Relaxed structures: P63/mcm Sc5Si3(10-10) on Pnma GdScO3(001)

1 cell of Sc5Si3(10-10) on 1 of GdScO3(001), with [0001] along [100]; the film is strained by +0.4% and −1.5% in the plane and +0.3% along its normal. The learned potential PET-MAD placed the film on the substrate, for up to three pairs of terminations. DFT then relaxed up to 6 Å on each side of the interface, with the rest of the substrate held and the rest of the film rigid, and the same atoms of each slab alone.

The interface (14 Gd, 42 O, 34 Sc and 12 Si atoms), relaxed in r2SCAN+rVV10:
102
Lattice="5.7402 0 0 0 7.9097 0 0 0 44.8" pbc="T T F"
O 2.095 0.186 6.624
O 2.091 3.765 6.618
O 0.332 5.931 6.878
Gd 3.09 1.98 7.35
Sc 0.225 3.996 7.394
Gd 2.606 5.934 7.398
Sc 0.225 7.867 7.4
O 5.368 1.976 7.67
O 4.079 4.5 8.463
O 4.083 7.359 8.465
O 1.089 4.39 9.152
O 1.095 7.461 9.15
O 2.531 1.977 9.42
Gd 5.375 5.927 9.931
Sc 2.909 3.97 10.093
Sc 2.911 7.892 10.094
Gd 0.374 1.979 10.206
O 3.208 5.932 10.798
O 4.622 0.579 11.136
O 4.623 3.38 11.135
O 1.757 0.512 11.751
O 1.757 3.443 11.751
O 0.299 5.932 12.111
Gd 3.228 1.977 12.692
Sc 0 0 12.791
Sc 0 3.955 12.791
Gd 2.512 5.932 12.891
O 5.441 1.977 13.472
O 3.983 4.467 13.832
O 3.983 7.398 13.832
O 1.113 4.467 14.476
O 1.113 7.398 14.476
O 2.571 1.977 14.837
Gd 5.382 5.932 15.418
Sc 2.87 0 15.517
Sc 2.87 3.955 15.517
Gd 0.358 1.977 15.617
O 3.169 5.932 16.197
O 4.627 0.512 16.558
O 4.627 3.443 16.558
O 1.757 0.512 17.202
O 1.757 3.443 17.202
O 0.299 5.932 17.563
Gd 3.228 1.977 18.143
Sc 0 0 18.243
Sc 0 3.955 18.243
Gd 2.512 5.932 18.342
O 5.441 1.977 18.923
O 3.983 4.467 19.284
O 3.983 7.398 19.284
O 1.129 4.468 19.904
O 1.111 7.396 19.923
O 2.556 1.974 20.291
Gd 5.354 5.898 20.823
Sc 2.862 0.029 20.946
Sc 2.838 3.919 20.993
Gd 0.343 1.988 21.083
O 3.146 5.934 21.575
O 4.68 3.571 21.896
O 4.606 0.506 21.991
O 1.638 3.379 22.645
O 1.728 0.428 22.686
O 0.264 5.929 23.068
Sc 5.553 3.996 23.639
Sc 5.656 7.897 23.645
Gd 2.501 6.016 23.659
Gd 3.068 1.855 23.877
O 5.414 2.016 24.289
O 3.586 4.169 24.418
O 3.87 7.521 24.615
Sc 0.163 2.052 26.256
Sc 3.159 4.2 26.356
Sc 4.43 7.164 26.55
Si 0.25 4.68 26.973
Sc 1.607 7.154 26.974
Si 3.059 1.664 27.115
Si 0.112 0.748 28.702
Si 3.124 5.612 28.711
Sc 1.627 3.185 29.056
Sc 4.498 3.188 29.094
Sc 3.067 0.188 29.693
Sc 0.161 6.146 29.662
Sc 0.185 1.149 31.356
Si 3.053 2.331 31.357
Si 0.188 4.03 31.357
Sc 3.054 5.212 31.357
Sc 3.055 0.184 33.015
Sc 0.185 6.175 33.015
Sc 1.621 3.183 33.63
Sc 4.492 3.179 33.629
Si 0.188 0.782 34.01
Si 3.059 5.577 34.015
Si 3.056 1.645 35.554
Si 0.186 4.718 35.56
Sc 1.621 7.134 35.883
Sc 4.491 7.138 35.881
Sc 0.185 2.206 36.464
Sc 3.058 4.155 36.471
Si 0.187 0.216 38.087
Si 3.051 6.152 38.101
Sc 3.057 0.927 38.203
Sc 0.181 5.439 38.207

The slab of Pnma GdScO3(001) alone (14 Gd, 42 O and 14 Sc atoms), relaxed in r2SCAN+rVV10:
70
Lattice="5.7402 0 0 0 7.9097 0 0 0 32" pbc="T T F"
O 2.095 0.186 7.108
O 2.091 3.765 7.102
O 0.332 5.931 7.362
Gd 3.09 1.98 7.833
Sc 0.225 3.996 7.878
Gd 2.606 5.934 7.882
Sc 0.225 7.867 7.884
O 5.368 1.976 8.154
O 4.079 4.5 8.947
O 4.083 7.359 8.949
O 1.089 4.39 9.635
O 1.095 7.461 9.634
O 2.531 1.977 9.904
Gd 5.375 5.927 10.415
Sc 2.909 3.97 10.576
Sc 2.911 7.892 10.577
Gd 0.374 1.979 10.69
O 3.208 5.932 11.282
O 4.622 0.579 11.62
O 4.623 3.38 11.619
O 1.757 0.512 12.234
O 1.757 3.443 12.234
O 0.299 5.932 12.595
Gd 3.228 1.977 13.176
Sc 0 0 13.275
Sc 0 3.955 13.275
Gd 2.512 5.932 13.375
O 5.441 1.977 13.955
O 3.983 4.467 14.316
O 3.983 7.398 14.316
O 1.113 4.467 14.96
O 1.113 7.398 14.96
O 2.571 1.977 15.321
Gd 5.382 5.932 15.901
Sc 2.87 0 16.001
Sc 2.87 3.955 16.001
Gd 0.358 1.977 16.1
O 3.169 5.932 16.681
O 4.627 0.512 17.042
O 4.627 3.443 17.042
O 1.757 0.512 17.686
O 1.757 3.443 17.686
O 0.299 5.932 18.047
Gd 3.228 1.977 18.627
Sc 0 0 18.727
Sc 0 3.955 18.727
Gd 2.512 5.932 18.826
O 5.441 1.977 19.407
O 3.983 4.467 19.767
O 3.983 7.398 19.767
O 1.116 4.499 20.393
O 1.116 7.365 20.393
O 2.564 1.977 20.774
Sc 2.829 0.013 21.436
Sc 2.829 3.941 21.436
Gd 5.375 5.932 21.357
Gd 0.36 1.978 21.596
O 3.175 5.932 22.101
O 4.635 0.43 22.406
O 4.635 3.526 22.405
O 1.654 0.509 23.085
O 1.654 3.446 23.085
O 0.333 5.932 23.845
Sc 5.528 0.039 24.147
Sc 5.528 3.916 24.147
Gd 3.15 1.977 24.154
Gd 2.643 5.932 24.204
O 5.453 1.977 24.645
O 3.677 4.141 24.948
O 3.677 7.722 24.949

The strained slab of P63/mcm Sc5Si3(10-10) alone (20 Sc and 12 Si atoms), relaxed in r2SCAN+rVV10:
32
Lattice="5.7402 0 0 0 7.9097 0 0 0 25.6" pbc="T T F"
Sc 0.074 2.052 6.855
Sc 2.944 4.172 6.854
Sc 1.51 7.067 7.38
Sc 4.38 7.068 7.375
Si 2.946 1.597 7.547
Si 0.074 4.628 7.547
Si 0.073 0.697 9.229
Si 2.946 5.528 9.229
Sc 1.509 3.112 9.564
Sc 4.38 3.113 9.568
Sc 2.945 0.126 10.201
Sc 0.074 6.099 10.202
Sc 0.075 1.081 11.873
Si 2.942 2.263 11.873
Si 0.077 3.962 11.873
Sc 2.944 5.144 11.873
Sc 2.944 0.116 13.531
Sc 0.074 6.107 13.531
Sc 1.51 3.115 14.147
Sc 4.381 3.111 14.145
Si 0.077 0.714 14.527
Si 2.949 5.509 14.532
Si 2.945 1.576 16.07
Si 0.075 4.65 16.077
Sc 1.511 7.066 16.399
Sc 4.38 7.07 16.398
Sc 0.074 2.138 16.981
Sc 2.947 4.087 16.988
Si 0.076 0.148 18.604
Si 2.94 6.083 18.617
Sc 2.947 0.859 18.719
Sc 0.07 5.371 18.724

The interface (14 Gd, 42 O, 34 Sc and 12 Si atoms), relaxed in r2SCAN+rVV10:
102
Lattice="5.7402 0 0 0 7.9097 0 0 0 44.8" pbc="T T F"
O 2.095 0.186 6.708
O 2.091 3.765 6.702
O 0.332 5.931 6.962
Gd 3.09 1.98 7.433
Sc 0.225 3.996 7.478
Gd 2.606 5.934 7.482
Sc 0.225 7.867 7.484
O 5.368 1.976 7.754
O 4.079 4.5 8.547
O 4.083 7.359 8.549
O 1.089 4.39 9.236
O 1.095 7.461 9.234
O 2.531 1.977 9.504
Gd 5.375 5.927 10.015
Sc 2.909 3.97 10.177
Sc 2.911 7.892 10.177
Gd 0.374 1.979 10.29
O 3.208 5.932 10.882
O 4.622 0.579 11.22
O 4.623 3.38 11.219
O 1.757 0.512 11.835
O 1.757 3.443 11.835
O 0.299 5.932 12.195
Gd 3.228 1.977 12.776
Sc 0 0 12.875
Sc 0 3.955 12.875
Gd 2.512 5.932 12.975
O 5.441 1.977 13.556
O 3.983 4.467 13.916
O 3.983 7.398 13.916
O 1.113 4.467 14.56
O 1.113 7.398 14.56
O 2.571 1.977 14.921
Gd 5.382 5.932 15.501
Sc 2.87 0 15.601
Sc 2.87 3.955 15.601
Gd 0.358 1.977 15.701
O 3.169 5.932 16.281
O 4.627 0.512 16.642
O 4.627 3.443 16.642
O 1.757 0.512 17.286
O 1.757 3.443 17.286
O 0.299 5.932 17.647
Gd 3.228 1.977 18.227
Sc 0 0 18.327
Sc 0 3.955 18.327
Gd 2.512 5.932 18.426
O 5.441 1.977 19.007
O 3.983 4.467 19.368
O 3.983 7.398 19.368
O 1.111 4.449 20.003
O 1.117 7.401 19.988
O 2.55 1.983 20.374
Gd 5.349 5.933 20.867
Sc 2.85 0.045 21.031
Sc 2.857 3.923 21.061
Gd 0.337 1.984 21.194
O 3.134 5.935 21.594
O 4.623 0.45 22.05
O 4.602 3.419 22.135
O 1.714 0.469 22.764
O 1.695 3.477 22.763
O 0.238 5.907 23.024
Gd 2.445 6.03 23.656
Sc 5.607 7.828 23.72
Sc 5.65 3.987 23.828
Gd 3.158 2.066 23.886
O 5.546 1.924 24.429
O 3.765 4.399 24.547
O 3.7 7.668 24.667
Sc 0.512 1.478 26.325
Si 0.774 6.474 26.272
Si 3.443 0.165 26.37
Sc 3.662 5.042 26.43
Sc 3.503 2.233 28.006
Sc 0.697 4.3 27.997
Sc 4.985 7.247 28.527
Sc 2.123 7.19 28.621
Si 0.683 1.735 29.007
Si 3.592 4.793 29.051
Si 3.55 0.849 30.467
Si 0.648 5.66 30.469
Sc 4.984 3.234 30.928
Sc 2.114 3.262 30.899
Sc 0.683 0.259 31.507
Sc 3.55 6.253 31.507
Sc 3.552 1.225 33.164
Si 0.68 2.407 33.165
Si 3.554 4.106 33.164
Sc 0.681 5.289 33.165
Sc 0.682 0.28 34.818
Sc 3.549 6.233 34.819
Sc 2.118 3.258 35.446
Sc 4.987 3.259 35.445
Si 3.552 0.848 35.809
Si 0.684 5.667 35.812
Si 0.683 1.726 37.471
Si 3.555 4.787 37.477
Sc 2.118 7.214 37.627
Sc 4.988 7.21 37.622
Sc 3.553 2.19 38.16
Sc 0.682 4.326 38.161

The strained slab of P63/mcm Sc5Si3(10-10) alone (20 Sc and 12 Si atoms), relaxed in r2SCAN+rVV10:
32
Lattice="5.7402 0 0 0 7.9097 0 0 0 25.6" pbc="T T F"
Sc 0.681 0.914 6.838
Sc 3.546 5.526 6.838
Si 3.55 0.26 6.973
Si 0.678 6.18 6.974
Sc 3.548 2.223 8.645
Sc 0.679 4.217 8.645
Sc 2.114 7.176 9.199
Sc 4.984 7.174 9.2
Si 0.678 1.694 9.473
Si 3.547 4.746 9.473
Si 3.55 0.81 11.064
Si 0.679 5.629 11.065
Sc 2.114 3.219 11.453
Sc 4.984 3.221 11.45
Sc 0.68 0.222 12.069
Sc 3.546 6.217 12.069
Sc 3.549 1.189 13.726
Si 0.676 2.371 13.727
Si 3.551 4.07 13.726
Sc 0.678 5.252 13.727
Sc 0.679 0.244 15.38
Sc 3.546 6.197 15.381
Sc 2.115 3.221 16.007
Sc 4.983 3.222 16.007
Si 3.549 0.812 16.371
Si 0.681 5.63 16.374
Si 0.679 1.69 18.033
Si 3.551 4.75 18.039
Sc 2.114 7.178 18.189
Sc 4.985 7.173 18.184
Sc 3.55 2.154 18.722
Sc 0.679 4.29 18.723

The interface (14 Gd, 42 O, 34 Sc and 12 Si atoms), relaxed in r2SCAN+rVV10:
102
Lattice="5.7402 0 0 0 7.9097 0 0 0 44.8" pbc="T T F"
O 2.095 0.186 6.537
O 2.091 3.765 6.531
O 0.332 5.931 6.791
Gd 3.09 1.98 7.262
Sc 0.225 3.996 7.307
Gd 2.606 5.934 7.311
Sc 0.225 7.867 7.313
O 5.368 1.976 7.583
O 4.079 4.5 8.376
O 4.083 7.359 8.378
O 1.089 4.39 9.064
O 1.095 7.461 9.063
O 2.531 1.977 9.332
Gd 5.375 5.927 9.844
Sc 2.909 3.97 10.005
Sc 2.911 7.892 10.006
Gd 0.374 1.979 10.119
O 3.208 5.932 10.711
O 4.622 0.579 11.049
O 4.623 3.38 11.048
O 1.757 0.512 11.663
O 1.757 3.443 11.663
O 0.299 5.932 12.024
Gd 3.228 1.977 12.605
Sc 0 0 12.704
Sc 0 3.955 12.704
Gd 2.512 5.932 12.804
O 5.441 1.977 13.384
O 3.983 4.467 13.745
O 3.983 7.398 13.745
O 1.113 4.467 14.389
O 1.113 7.398 14.389
O 2.571 1.977 14.75
Gd 5.382 5.932 15.33
Sc 2.87 0 15.43
Sc 2.87 3.955 15.43
Gd 0.358 1.977 15.529
O 3.169 5.932 16.11
O 4.627 0.512 16.471
O 4.627 3.443 16.471
O 1.757 0.512 17.114
O 1.757 3.443 17.114
O 0.299 5.932 17.475
Gd 3.228 1.977 18.056
Sc 0 0 18.155
Sc 0 3.955 18.155
Gd 2.512 5.932 18.255
O 5.441 1.977 18.835
O 3.983 4.467 19.196
O 3.983 7.398 19.196
O 1.119 4.473 19.823
O 1.108 7.413 19.827
O 2.56 1.977 20.206
Gd 5.368 5.941 20.738
Sc 2.85 0.018 20.872
Sc 2.853 3.94 20.876
Gd 0.346 1.942 21.001
O 3.158 5.934 21.482
O 4.595 0.486 21.922
O 4.608 3.418 21.923
O 1.681 0.479 22.564
O 1.716 3.453 22.563
O 0.29 5.931 22.895
Sc 5.691 3.962 23.546
Gd 3.172 1.966 23.574
Gd 2.512 6.019 23.598
Sc 5.603 7.862 23.629
O 5.473 1.968 24.289
O 3.925 4.503 24.476
O 3.694 7.662 24.504
Si 0.63 7.035 26.181
Sc 0.13 1.898 26.323
Si 2.849 2.352 26.407
Sc 4.508 4.749 26.36
Sc 3.309 7.688 26.532
Sc 1.67 4.72 26.936
Si 0.087 3.893 28.829
Si 3.317 5.715 28.798
Sc 0.21 6.815 28.807
Sc 3.255 2.76 28.878
Sc 0.26 1.838 30.538
Sc 3.187 7.738 30.544
Sc 1.713 4.801 30.957
Sc 4.583 4.796 31.157
Si 3.148 2.389 31.501
Si 0.282 7.191 31.508
Si 0.277 3.236 32.956
Si 3.15 6.344 32.963
Sc 1.714 0.838 33.373
Sc 4.585 0.835 33.374
Sc 3.148 3.839 33.971
Sc 0.281 5.742 33.972
Si 3.148 1.733 35.631
Sc 0.278 2.874 35.636
Sc 3.15 6.707 35.637
Si 0.277 7.846 35.632
Sc 3.143 3.852 37.434
Sc 0.274 5.722 37.435
Sc 1.714 0.834 37.842
Sc 4.582 0.838 37.838
Si 0.285 3.116 38.299
Si 3.153 6.461 38.297

The strained slab of P63/mcm Sc5Si3(10-10) alone (20 Sc and 12 Si atoms), relaxed in r2SCAN+rVV10:
32
Lattice="5.7402 0 0 0 7.9097 0 0 0 25.6" pbc="T T F"
Si 3.095 2.537 6.728
Si 0.225 7.074 6.729
Sc 1.66 4.806 7.204
Sc 4.529 4.806 7.205
Sc 0.224 1.787 7.591
Sc 3.093 7.824 7.59
Sc 3.095 2.741 9.382
Si 0.225 3.919 9.389
Si 3.093 5.692 9.39
Sc 0.224 6.871 9.384
Sc 0.224 1.809 11.038
Sc 3.094 7.801 11.04
Sc 1.66 4.806 11.63
Sc 4.529 4.807 11.63
Si 3.093 2.404 12.069
Si 0.227 7.207 12.076
Si 0.222 3.252 13.524
Si 3.095 6.36 13.531
Sc 1.659 0.854 13.941
Sc 4.53 0.85 13.942
Sc 3.093 3.855 14.539
Sc 0.226 5.757 14.54
Si 3.093 1.749 16.199
Sc 0.223 2.889 16.204
Sc 3.095 6.723 16.205
Si 0.222 7.861 16.2
Sc 3.088 3.867 18.002
Sc 0.22 5.738 18.003
Sc 1.659 0.85 18.41
Sc 4.527 0.854 18.406
Si 0.23 3.132 18.867
Si 3.099 6.477 18.866
